Relaxed surfaces of Ti3PtN (Cmcm)

Miller indices refer to the conventional cell with roughly a = 3.1 Å, b = 10.6 Å, c = 8.2 Å. A slab's termination, or an adsorbate's site, needn't be the most stable one. Unless it was free, the lattice is the bulk crystal's, which may come from another functional.

A (130) slab (10 N, 10 Pt and 30 Ti atoms), relaxed in r2SCAN:
50
Lattice="7.0971 0 0 0 8.2625 0 0 0 25.1516" pbc="T T F"
Pt 2.052 6.197 7.521
Ti 4.66 6.197 7.671
N 5.113 0.012 7.847
N 5.113 4.119 7.847
Ti 7.088 4.517 7.781
Ti 7.088 7.877 7.781
Ti 3.099 0.445 8.231
Ti 3.099 3.686 8.231
Ti 5.431 2.066 8.299
Pt 1.028 2.066 8.475
Pt 0.04 6.197 9.677
Ti 2.777 6.197 9.917
Ti 5.131 4.526 9.981
Ti 5.131 7.867 9.981
N 3.121 0.009 10.238
N 3.121 4.122 10.238
Ti 1.112 0.41 10.547
Ti 3.504 2.066 10.547
Ti 1.112 3.721 10.547
Pt 6.165 2.066 10.811
Pt 5.261 6.197 12.019
Ti 3.203 4.544 12.263
Ti 0.829 6.197 12.285
Ti 3.203 7.85 12.263
N 1.198 0 12.576
N 1.198 4.131 12.576
Ti 6.29 0.413 12.888
Ti 1.566 2.066 12.867
Ti 6.29 3.719 12.888
Pt 4.231 2.066 13.133
Pt 3.327 6.197 14.341
Ti 1.283 4.542 14.604
Ti 5.989 6.197 14.604
Ti 1.283 7.852 14.604
N 6.372 4.14 14.914
N 6.372 8.253 14.914
Ti 4.362 0.395 15.171
Ti 6.716 2.066 15.235
Ti 4.362 3.736 15.171
Pt 2.356 2.066 15.475
Pt 1.368 6.197 16.677
Ti 6.393 4.576 16.92
Ti 4.062 6.197 16.853
Ti 6.393 7.818 16.92
N 4.38 4.144 17.305
N 4.38 8.25 17.305
Ti 2.405 0.385 17.371
Ti 2.405 3.746 17.371
Ti 4.832 2.066 17.481
Pt 0.344 2.066 17.63
